Relaxed structures from a DFT study of CF4 adsorbed on TiN(111), with a full layer of O in the places of the next N, and H on one O in three

They can include metastable forms and reference structures, such as a clean host or a free molecule. Learned potentials proposed many of the starting structures, and made any amorphous part.

A slab (CF4H4N36O24Ti48), relaxed in r2SCAN+rVV10 with the first 48 atoms held:
117
Lattice="10.3475 0 0 -5.1737 8.9612 0 0 0 27" pbc="T T F"
O 1.725 0 5
O 6.898 0 5
O -0.862 1.494 5
O 4.311 1.494 5
O 1.725 2.987 5
O 6.898 2.987 5
O -0.862 4.481 5
O 4.311 4.481 5
O -3.449 5.974 5
O 1.725 5.974 5
O -0.862 7.468 5
O 4.311 7.468 5
Ti 3.449 0 5.95
Ti 8.623 0 5.95
Ti 0.862 1.494 5.95
Ti 6.036 1.494 5.95
Ti -1.725 2.987 5.95
Ti 3.449 2.987 5.95
Ti 0.862 4.481 5.95
Ti 6.036 4.481 5.95
Ti -1.725 5.974 5.95
Ti 3.449 5.974 5.95
Ti -4.311 7.468 5.95
Ti 0.862 7.468 5.95
N 0 0 7.17
N 5.174 0 7.17
N 2.587 1.494 7.17
N 7.761 1.494 7.17
N 0 2.987 7.17
N 5.174 2.987 7.17
N -2.587 4.481 7.17
N 2.587 4.481 7.17
N 0 5.974 7.17
N 5.174 5.974 7.17
N -2.587 7.468 7.17
N 2.587 7.468 7.17
Ti 1.725 0 8.389
Ti 6.898 0 8.389
Ti -0.862 1.494 8.389
Ti 4.311 1.494 8.389
Ti 1.725 2.987 8.389
Ti 6.898 2.987 8.389
Ti -0.862 4.481 8.389
Ti 4.311 4.481 8.389
Ti -3.449 5.974 8.389
Ti 1.725 5.974 8.389
Ti -0.862 7.468 8.389
Ti 4.311 7.468 8.389
N 0.861 1.497 9.616
N 6.034 1.498 9.616
N -1.72 2.988 9.616
N 3.454 2.988 9.616
N 0.86 4.477 9.613
N 6.034 4.477 9.614
N -1.726 5.978 9.616
N 3.448 5.978 9.616
N -4.307 7.468 9.616
N 0.867 7.469 9.616
N -1.727 8.958 9.614
N 3.447 8.958 9.614
Ti 0 -0.001 10.838
Ti 5.173 0 10.838
Ti 2.586 1.493 10.839
Ti 7.76 1.493 10.839
Ti -2.587 4.48 10.838
Ti 2.587 4.48 10.838
Ti -0.001 5.974 10.837
Ti 5.173 5.973 10.839
Ti 0.001 2.989 10.857
Ti 5.175 2.989 10.858
Ti -2.586 7.47 10.857
Ti 2.588 7.47 10.857
N -0.858 1.502 12.069
N 4.316 1.502 12.069
N 1.712 2.987 12.07
N 6.886 2.987 12.071
N -0.856 4.469 12.069
N 4.318 4.47 12.071
N -3.445 5.982 12.068
N 1.73 5.982 12.067
N -0.875 7.469 12.069
N 4.298 7.468 12.07
N -3.443 8.95 12.07
N 1.731 8.951 12.069
Ti -1.685 5.904 13.247
Ti 0.782 7.47 13.248
Ti 3.49 0.071 13.259
Ti 8.664 0.071 13.258
Ti 0.903 1.424 13.251
Ti 6.077 1.423 13.251
Ti 3.368 2.988 13.252
Ti 8.542 2.988 13.252
Ti 0.904 4.55 13.254
Ti 6.078 4.552 13.259
Ti 3.49 5.904 13.252
Ti 5.955 7.468 13.251
O 2.585 1.491 14.273
O 7.759 1.491 14.273
O 2.583 4.479 14.274
O 7.76 4.479 14.273
O -0.001 5.971 14.266
O 5.172 5.971 14.273
O -0.002 8.957 14.273
O 5.172 8.959 14.272
O -0.002 2.985 14.383
O 5.172 2.984 14.385
O -2.588 7.465 14.382
O 2.585 7.465 14.382
H -0.002 2.988 15.345
H 5.169 2.979 15.347
H -2.585 7.454 15.345
H 2.574 7.457 15.345
F 0.401 4.793 16.923
F -1.227 6.224 16.924
F 0.826 6.919 16.921
C 0.001 5.979 17.354
F 0.002 5.981 18.68

A slab (CF4H4N36O24Ti48), relaxed in r2SCAN+rVV10 with the first 48 atoms held:
117
Lattice="10.3475 0 0 -5.1737 8.9612 0 0 0 27" pbc="T T F"
O 1.725 0 5
O 6.898 0 5
O -0.862 1.494 5
O 4.311 1.494 5
O 1.725 2.987 5
O 6.898 2.987 5
O -0.862 4.481 5
O 4.311 4.481 5
O -3.449 5.974 5
O 1.725 5.974 5
O -0.862 7.468 5
O 4.311 7.468 5
Ti 3.449 0 5.95
Ti 8.623 0 5.95
Ti 0.862 1.494 5.95
Ti 6.036 1.494 5.95
Ti -1.725 2.987 5.95
Ti 3.449 2.987 5.95
Ti 0.862 4.481 5.95
Ti 6.036 4.481 5.95
Ti -1.725 5.974 5.95
Ti 3.449 5.974 5.95
Ti -4.311 7.468 5.95
Ti 0.862 7.468 5.95
N 0 0 7.17
N 5.174 0 7.17
N 2.587 1.494 7.17
N 7.761 1.494 7.17
N 0 2.987 7.17
N 5.174 2.987 7.17
N -2.587 4.481 7.17
N 2.587 4.481 7.17
N 0 5.974 7.17
N 5.174 5.974 7.17
N -2.587 7.468 7.17
N 2.587 7.468 7.17
Ti 1.725 0 8.389
Ti 6.898 0 8.389
Ti -0.862 1.494 8.389
Ti 4.311 1.494 8.389
Ti 1.725 2.987 8.389
Ti 6.898 2.987 8.389
Ti -0.862 4.481 8.389
Ti 4.311 4.481 8.389
Ti -3.449 5.974 8.389
Ti 1.725 5.974 8.389
Ti -0.862 7.468 8.389
Ti 4.311 7.468 8.389
N 0.861 1.498 9.616
N 6.034 1.498 9.616
N -1.72 2.988 9.616
N 3.454 2.988 9.616
N 0.86 4.477 9.614
N 6.034 4.477 9.614
N -1.726 5.978 9.616
N 3.447 5.978 9.616
N -4.307 7.468 9.615
N 0.866 7.468 9.616
N -1.727 8.958 9.614
N 3.447 8.958 9.613
Ti 0 -0.001 10.837
Ti 5.173 0 10.839
Ti 2.586 1.493 10.838
Ti 7.76 1.493 10.838
Ti -2.587 4.48 10.839
Ti 2.587 4.48 10.839
Ti -0.001 5.974 10.838
Ti 5.173 5.973 10.838
Ti 0.001 2.99 10.857
Ti 5.175 2.989 10.857
Ti -2.586 7.47 10.857
Ti 2.588 7.47 10.857
N -0.858 1.502 12.067
N 4.316 1.502 12.069
N 1.712 2.988 12.069
N 6.885 2.987 12.07
N -0.856 4.47 12.07
N 4.318 4.47 12.07
N -3.444 5.982 12.068
N 1.729 5.983 12.069
N -0.876 7.468 12.07
N 4.298 7.467 12.068
N -3.442 8.95 12.068
N 1.73 8.95 12.069
Ti 0.903 1.425 13.246
Ti 5.956 7.468 13.247
Ti 3.49 0.072 13.259
Ti 8.662 0.071 13.254
Ti 6.077 1.424 13.251
Ti 3.368 2.987 13.251
Ti 8.542 2.988 13.252
Ti 0.903 4.552 13.258
Ti 6.077 4.553 13.258
Ti -1.684 5.905 13.251
Ti 3.49 5.905 13.252
Ti 0.781 7.469 13.251
O 2.583 1.49 14.273
O 7.761 1.489 14.273
O 2.585 4.478 14.272
O 7.758 4.478 14.273
O -0.001 5.971 14.272
O 5.173 5.974 14.273
O -0.002 8.959 14.273
O 5.171 8.959 14.266
O -0.001 2.984 14.382
O 5.172 2.985 14.385
O -2.59 7.465 14.383
O 2.585 7.466 14.382
H -0.002 2.969 15.344
H 5.168 2.979 15.347
H -2.603 7.463 15.345
H 2.59 7.468 15.345
F -0.419 1.193 16.919
F 4.328 8.03 16.927
F -3.966 8.723 16.927
C 10.328 0.009 17.356
F 10.326 0.015 18.682

A slab (CF4H4N36O24Ti48), relaxed in r2SCAN+rVV10 with the first 48 atoms held:
117
Lattice="10.3475 0 0 -5.1737 8.9612 0 0 0 27" pbc="T T F"
O 1.725 0 5
O 6.898 0 5
O -0.862 1.494 5
O 4.311 1.494 5
O 1.725 2.987 5
O 6.898 2.987 5
O -0.862 4.481 5
O 4.311 4.481 5
O -3.449 5.974 5
O 1.725 5.974 5
O -0.862 7.468 5
O 4.311 7.468 5
Ti 3.449 0 5.95
Ti 8.623 0 5.95
Ti 0.862 1.494 5.95
Ti 6.036 1.494 5.95
Ti -1.725 2.987 5.95
Ti 3.449 2.987 5.95
Ti 0.862 4.481 5.95
Ti 6.036 4.481 5.95
Ti -1.725 5.974 5.95
Ti 3.449 5.974 5.95
Ti -4.311 7.468 5.95
Ti 0.862 7.468 5.95
N 0 0 7.17
N 5.174 0 7.17
N 2.587 1.494 7.17
N 7.761 1.494 7.17
N 0 2.987 7.17
N 5.174 2.987 7.17
N -2.587 4.481 7.17
N 2.587 4.481 7.17
N 0 5.974 7.17
N 5.174 5.974 7.17
N -2.587 7.468 7.17
N 2.587 7.468 7.17
Ti 1.725 0 8.389
Ti 6.898 0 8.389
Ti -0.862 1.494 8.389
Ti 4.311 1.494 8.389
Ti 1.725 2.987 8.389
Ti 6.898 2.987 8.389
Ti -0.862 4.481 8.389
Ti 4.311 4.481 8.389
Ti -3.449 5.974 8.389
Ti 1.725 5.974 8.389
Ti -0.862 7.468 8.389
Ti 4.311 7.468 8.389
N 0.86 1.498 9.616
N 6.034 1.498 9.616
N -1.721 2.988 9.616
N 3.454 2.988 9.616
N 0.86 4.477 9.614
N 6.034 4.477 9.614
N -1.726 5.978 9.616
N 3.447 5.978 9.616
N -4.307 7.468 9.616
N 0.867 7.468 9.616
N -1.727 8.957 9.613
N 3.447 8.958 9.614
Ti 2.586 1.493 10.837
Ti 7.76 1.493 10.839
Ti -2.587 4.479 10.838
Ti 2.587 4.48 10.838
Ti -0.001 5.974 10.839
Ti 5.173 5.973 10.839
Ti 0 8.96 10.838
Ti 5.173 8.96 10.838
Ti 0.001 2.989 10.857
Ti 5.175 2.989 10.857
Ti -2.586 7.47 10.857
Ti 2.588 7.47 10.857
N -0.858 1.502 12.068
N 4.317 1.502 12.067
N 1.712 2.988 12.068
N 6.885 2.987 12.07
N -0.856 4.47 12.07
N 4.318 4.47 12.069
N -3.444 5.982 12.069
N 1.729 5.982 12.069
N -0.875 7.467 12.069
N 4.298 7.468 12.07
N -3.443 8.95 12.068
N 1.731 8.95 12.07
Ti 0.901 1.424 13.247
Ti 3.369 2.989 13.247
Ti 3.491 0.069 13.254
Ti 8.665 0.071 13.258
Ti 6.077 1.424 13.251
Ti 8.542 2.988 13.251
Ti 0.903 4.552 13.258
Ti 6.077 4.552 13.259
Ti -1.684 5.904 13.251
Ti 3.49 5.904 13.251
Ti 0.781 7.469 13.251
Ti 5.955 7.468 13.251
O 2.586 1.491 14.266
O 7.759 1.49 14.272
O 2.585 4.476 14.273
O 7.759 4.478 14.272
O -0.001 5.971 14.272
O 5.172 5.971 14.272
O -0.004 8.96 14.273
O 5.174 8.959 14.273
O -0.001 2.983 14.382
O 5.171 2.984 14.382
O -2.589 7.466 14.382
O 2.585 7.465 14.384
H 0.004 2.971 15.345
H 5.158 2.975 15.345
H -2.589 7.47 15.345
H 2.582 7.459 15.347
F 3.008 0.308 16.926
F 1.356 1.711 16.929
F 3.397 2.44 16.929
C 2.587 1.486 17.359
F 2.588 1.484 18.686

A slab (CF4H4N36O24Ti48), relaxed in r2SCAN+rVV10 with the first 48 atoms held:
117
Lattice="10.3475 0 0 -5.1737 8.9612 0 0 0 27" pbc="T T F"
O 1.725 0 5
O 6.898 0 5
O -0.862 1.494 5
O 4.311 1.494 5
O 1.725 2.987 5
O 6.898 2.987 5
O -0.862 4.481 5
O 4.311 4.481 5
O -3.449 5.974 5
O 1.725 5.974 5
O -0.862 7.468 5
O 4.311 7.468 5
Ti 3.449 0 5.95
Ti 8.623 0 5.95
Ti 0.862 1.494 5.95
Ti 6.036 1.494 5.95
Ti -1.725 2.987 5.95
Ti 3.449 2.987 5.95
Ti 0.862 4.481 5.95
Ti 6.036 4.481 5.95
Ti -1.725 5.974 5.95
Ti 3.449 5.974 5.95
Ti -4.311 7.468 5.95
Ti 0.862 7.468 5.95
N 0 0 7.17
N 5.174 0 7.17
N 2.587 1.494 7.17
N 7.761 1.494 7.17
N 0 2.987 7.17
N 5.174 2.987 7.17
N -2.587 4.481 7.17
N 2.587 4.481 7.17
N 0 5.974 7.17
N 5.174 5.974 7.17
N -2.587 7.468 7.17
N 2.587 7.468 7.17
Ti 1.725 0 8.389
Ti 6.898 0 8.389
Ti -0.862 1.494 8.389
Ti 4.311 1.494 8.389
Ti 1.725 2.987 8.389
Ti 6.898 2.987 8.389
Ti -0.862 4.481 8.389
Ti 4.311 4.481 8.389
Ti -3.449 5.974 8.389
Ti 1.725 5.974 8.389
Ti -0.862 7.468 8.389
Ti 4.311 7.468 8.389
N 0.86 1.498 9.616
N 6.034 1.498 9.616
N -1.721 2.988 9.616
N 3.454 2.988 9.616
N 0.86 4.477 9.614
N 6.034 4.477 9.614
N -1.726 5.978 9.616
N 3.447 5.979 9.616
N -4.307 7.468 9.616
N 0.867 7.468 9.616
N -1.727 8.957 9.613
N 3.447 8.958 9.614
Ti 2.586 1.493 10.836
Ti 7.76 1.493 10.839
Ti -2.587 4.479 10.838
Ti 2.586 4.48 10.838
Ti -0.001 5.974 10.839
Ti 5.173 5.974 10.839
Ti 0 8.96 10.838
Ti 5.173 8.96 10.838
Ti 0.001 2.989 10.857
Ti 5.175 2.989 10.857
Ti -2.586 7.47 10.857
Ti 2.588 7.47 10.857
N -0.858 1.502 12.068
N 4.317 1.502 12.067
N 1.712 2.988 12.068
N 6.885 2.987 12.07
N -0.856 4.47 12.07
N 4.318 4.47 12.069
N -3.444 5.983 12.069
N 1.729 5.982 12.069
N -0.875 7.467 12.069
N 4.299 7.468 12.07
N -3.443 8.95 12.068
N 1.731 8.95 12.07
Ti 0.901 1.424 13.246
Ti 3.369 2.989 13.247
Ti 3.491 0.07 13.254
Ti 8.665 0.071 13.258
Ti 6.077 1.424 13.252
Ti 8.542 2.988 13.251
Ti 0.904 4.552 13.259
Ti 6.077 4.552 13.259
Ti -1.684 5.904 13.251
Ti 3.49 5.904 13.251
Ti 0.781 7.469 13.251
Ti 5.955 7.469 13.252
O 2.585 1.491 14.266
O 7.759 1.49 14.273
O 2.586 4.476 14.273
O 7.759 4.478 14.272
O -0.001 5.971 14.273
O 5.172 5.971 14.273
O -5.174 8.96 14.273
O -0.004 8.959 14.273
O -0.002 2.983 14.382
O 5.171 2.985 14.383
O -2.588 7.465 14.383
O 2.585 7.465 14.384
H 0.003 2.971 15.345
H 5.158 2.976 15.345
H -2.589 7.47 15.345
H 2.582 7.459 15.347
F 2.158 0.316 16.92
F 3.81 1.718 16.922
F 1.769 2.448 16.917
C 2.578 1.494 17.351
F 2.575 1.495 18.677

A slab (CF4H4N36O24Ti48), relaxed in rev-vdW-DF2 with the first 48 atoms held:
117
Lattice="10.362 0 0 -5.181 8.9737 0 0 0 27.0378" pbc="T T F"
O 1.727 0 5.007
O 6.908 0 5.007
O -0.863 1.496 5.007
O 4.317 1.496 5.007
O 1.727 2.991 5.007
O 6.908 2.991 5.007
O -0.863 4.487 5.007
O 4.317 4.487 5.007
O -3.454 5.982 5.007
O 1.727 5.982 5.007
O -0.863 7.479 5.007
O 4.317 7.479 5.007
Ti 3.454 0 5.958
Ti 8.635 0 5.958
Ti 0.863 1.496 5.958
Ti 6.045 1.496 5.958
Ti -1.727 2.991 5.958
Ti 3.454 2.991 5.958
Ti 0.863 4.487 5.958
Ti 6.045 4.487 5.958
Ti -1.727 5.982 5.958
Ti 3.454 5.982 5.958
Ti -4.317 7.479 5.958
Ti 0.863 7.479 5.958
N 0 0 7.18
N 5.181 0 7.18
N 2.591 1.496 7.18
N 7.772 1.496 7.18
N 0 2.991 7.18
N 5.181 2.991 7.18
N -2.591 4.487 7.18
N 2.591 4.487 7.18
N 0 5.982 7.18
N 5.181 5.982 7.18
N -2.591 7.479 7.18
N 2.591 7.479 7.18
Ti 1.727 0 8.401
Ti 6.908 0 8.401
Ti -0.863 1.496 8.401
Ti 4.317 1.496 8.401
Ti 1.727 2.991 8.401
Ti 6.908 2.991 8.401
Ti -0.863 4.487 8.401
Ti 4.317 4.487 8.401
Ti -3.454 5.982 8.401
Ti 1.727 5.982 8.401
Ti -0.863 7.479 8.401
Ti 4.317 7.479 8.401
N 0.862 1.5 9.629
N 6.043 1.5 9.629
N -1.723 2.992 9.629
N 3.458 2.992 9.629
N 0.861 4.484 9.627
N 6.043 4.484 9.627
N -1.728 5.987 9.629
N 3.453 5.987 9.629
N -4.313 7.479 9.629
N 0.868 7.479 9.629
N -1.729 8.97 9.627
N 3.452 8.97 9.627
Ti 0 -0.001 10.852
Ti 5.181 0 10.852
Ti 2.59 1.496 10.851
Ti 7.771 1.496 10.853
Ti 0.001 2.994 10.871
Ti 5.183 2.994 10.871
Ti -2.59 4.486 10.853
Ti 2.591 4.487 10.852
Ti -0.001 5.983 10.853
Ti 5.18 5.982 10.853
Ti -2.589 7.48 10.871
Ti 2.592 7.48 10.872
N -0.859 1.504 12.083
N 4.323 1.504 12.081
N 1.714 2.992 12.083
N 6.895 2.992 12.085
N -0.857 4.476 12.085
N 4.324 4.477 12.084
N -3.449 5.991 12.083
N 1.732 5.991 12.084
N -0.876 7.478 12.084
N 4.305 7.479 12.085
N -3.448 8.963 12.083
N 1.733 8.963 12.085
Ti 3.495 0.07 13.27
Ti 8.677 0.071 13.275
Ti 0.903 1.427 13.264
Ti 6.085 1.427 13.268
Ti 3.374 2.993 13.264
Ti 8.555 2.992 13.269
Ti 0.905 4.558 13.275
Ti 6.085 4.558 13.275
Ti -1.687 5.913 13.268
Ti 3.494 5.913 13.268
Ti 0.783 7.479 13.268
Ti 5.964 7.479 13.268
O 2.589 1.493 14.293
O 7.77 1.493 14.298
O 2.589 4.483 14.298
O 7.77 4.484 14.298
O -0.001 5.98 14.298
O 5.18 5.98 14.298
O -0.003 8.972 14.298
O 5.181 8.972 14.298
O 0 2.988 14.408
O 5.178 2.988 14.408
O -2.592 7.477 14.407
O 2.589 7.476 14.409
H 0.003 2.976 15.38
H 5.166 2.982 15.38
H -2.591 7.481 15.38
H 2.586 7.471 15.382
F 3.068 0.307 17.079
F 1.346 1.653 17.085
F 3.373 2.471 17.087
C 2.596 1.475 17.521
F 2.597 1.47 18.858

A slab (CF4H4N36O24Ti48), relaxed in vdW-DF2 with the first 48 atoms held:
117
Lattice="10.6041 0 0 -5.3021 9.1834 0 0 0 27.6696" pbc="T T F"
O 1.768 0 5.124
O 7.069 0 5.124
O -0.883 1.531 5.124
O 4.418 1.531 5.124
O 1.768 3.061 5.124
O 7.069 3.061 5.124
O -0.883 4.592 5.124
O 4.418 4.592 5.124
O -3.535 6.122 5.124
O 1.768 6.122 5.124
O -0.883 7.653 5.124
O 4.418 7.653 5.124
Ti 3.534 0 6.098
Ti 8.837 0 6.098
Ti 0.883 1.531 6.098
Ti 6.186 1.531 6.098
Ti -1.768 3.061 6.098
Ti 3.534 3.061 6.098
Ti 0.883 4.592 6.098
Ti 6.186 4.592 6.098
Ti -1.768 6.122 6.098
Ti 3.534 6.122 6.098
Ti -4.418 7.653 6.098
Ti 0.883 7.653 6.098
N 0 0 7.348
N 5.302 0 7.348
N 2.651 1.531 7.348
N 7.953 1.531 7.348
N 0 3.061 7.348
N 5.302 3.061 7.348
N -2.651 4.592 7.348
N 2.651 4.592 7.348
N 0 6.122 7.348
N 5.302 6.122 7.348
N -2.651 7.653 7.348
N 2.651 7.653 7.348
Ti 1.768 0 8.597
Ti 7.069 0 8.597
Ti -0.883 1.531 8.597
Ti 4.418 1.531 8.597
Ti 1.768 3.061 8.597
Ti 7.069 3.061 8.597
Ti -0.883 4.592 8.597
Ti 4.418 4.592 8.597
Ti -3.535 6.122 8.597
Ti 1.768 6.122 8.597
Ti -0.883 7.653 8.597
Ti 4.418 7.653 8.597
N 0.881 1.536 9.852
N 6.184 1.536 9.852
N -1.763 3.062 9.852
N 3.54 3.062 9.852
N 0.881 4.588 9.851
N 6.183 4.588 9.851
N -1.769 6.127 9.853
N 3.533 6.128 9.852
N -4.413 7.653 9.852
N 0.889 7.654 9.852
N -1.77 9.179 9.85
N 3.532 9.179 9.851
Ti 5.302 -0.001 11.097
Ti 2.65 1.53 11.095
Ti 7.953 1.53 11.098
Ti 0.001 3.064 11.131
Ti 5.304 3.064 11.131
Ti -2.651 4.591 11.098
Ti 2.651 4.591 11.097
Ti -0.001 6.122 11.098
Ti 5.301 6.122 11.098
Ti -2.649 7.656 11.131
Ti 2.653 7.656 11.132
Ti -5.302 9.182 11.097
N -0.88 1.538 12.364
N 4.423 1.537 12.363
N 1.756 3.062 12.364
N 7.059 3.062 12.367
N -0.878 4.583 12.367
N 4.424 4.583 12.366
N -3.531 6.129 12.366
N 1.771 6.129 12.366
N -0.894 7.653 12.366
N 4.408 7.653 12.367
N -3.53 9.174 12.364
N 1.773 9.174 12.367
Ti 3.583 0.081 13.582
Ti 8.886 0.083 13.588
Ti 0.93 1.451 13.575
Ti 6.234 1.451 13.581
Ti 3.443 3.063 13.575
Ti 8.744 3.063 13.582
Ti 0.931 4.675 13.588
Ti 6.233 4.674 13.589
Ti -1.72 6.043 13.582
Ti 3.582 6.042 13.58
Ti 0.79 7.655 13.581
Ti 6.093 7.654 13.581
O 0.001 0 14.608
O 5.298 0 14.608
O 2.65 1.528 14.6
O 7.952 1.528 14.608
O 2.649 4.588 14.608
O 7.951 4.59 14.608
O 0 6.12 14.608
O 5.301 6.12 14.608
O 0.001 3.058 14.722
O 5.299 3.058 14.722
O -2.652 7.653 14.722
O 2.65 7.651 14.723
H 0.008 3.045 15.692
H 5.284 3.05 15.692
H 2.647 7.646 15.693
H -2.652 7.662 15.692
F 3.04 0.315 17.386
F 1.401 1.798 17.385
F 3.505 2.476 17.386
C 2.648 1.53 17.827
F 2.648 1.53 19.179
